Relaxed surfaces of CsNbO2F2 (Pc)

Miller indices refer to the conventional cell with roughly a = 3.9 Å, b = 6.7 Å, c = 7.7 Å, beta = 90.2°. A slab's termination, or an adsorbate's site, needn't be the most stable one. Unless it was free, the lattice is the bulk crystal's, which may come from another functional.

A (010) slab (4 Cs, 8 F, 4 Nb and 8 O atoms), relaxed in PBEsol:
24
Lattice="3.9406 0 0 0.0357 7.7293 0 0 0 28.8014" pbc="T T F"
Cs 3.928 0.01 8.533
F 2.014 2.141 9.142
F 2.04 5.655 9.122
O 2.024 0.029 10.815
Nb 1.87 1.885 11.087
O 0.04 1.96 11.112
Nb 1.894 5.718 11.082
O 0.065 5.838 11.058
O 2.048 3.887 11.422
F 2.043 6.107 13.017
F 2.017 1.69 13.057
Cs 3.953 3.866 14.039
Cs 3.935 0.001 14.762
F 2.034 5.554 15.745
F 2.025 2.242 15.784
O 2.03 0.022 17.38
Nb 1.876 1.853 17.719
O 0.047 1.974 17.744
Nb 1.887 5.749 17.714
O 0.058 5.825 17.69
O 2.042 3.894 17.986
F 2.022 1.791 19.679
F 2.031 6.006 19.659
Cs 3.946 3.875 20.268

A (011) slab (6 Cs, 12 F, 6 Nb and 12 O atoms), relaxed in PBEsol with the first 16 atoms held:
36
Lattice="3.9406 0 0 0.0357 10.173 0 0 0 31.9078" pbc="T T F"
O 2.017 6.233 12.946
Cs 3.916 1.097 12.95
F 2.005 3.494 13.215
F 2.023 8.967 13.667
O 0.025 4.999 14.465
Nb 1.854 4.926 14.57
F 1.989 1.077 15.316
F 2.007 6.518 15.73
O 1.999 3.784 16.028
Cs 3.934 8.858 16.076
O 3.947 2.093 17.012
Nb 1.836 1.977 17.068
O 1.981 0.361 17.971
Cs 3.916 5.397 17.976
F 2.005 7.795 18.241
F 1.987 3.094 18.692
F 2.116 9.931 7.945
O 0.064 0.923 9.441
Nb 1.899 0.657 9.569
F 2.065 2.48 10.288
F 2.041 6.944 10.339
Cs 3.948 4.723 11.047
O 2.023 9.736 10.982
O 0.049 8.014 11.996
Nb 1.887 7.827 12.068
O 3.969 9.339 19.553
Nb 1.887 9.169 19.668
F 1.98 5.324 20.158
F 1.978 0.533 20.95
Cs 3.93 2.802 21.008
O 1.978 7.977 21.016
O 3.944 6.142 21.957
Nb 1.925 5.892 22.065
O 1.961 4.244 22.673
Cs 3.926 8.995 22.946
F 1.979 7.052 23.673
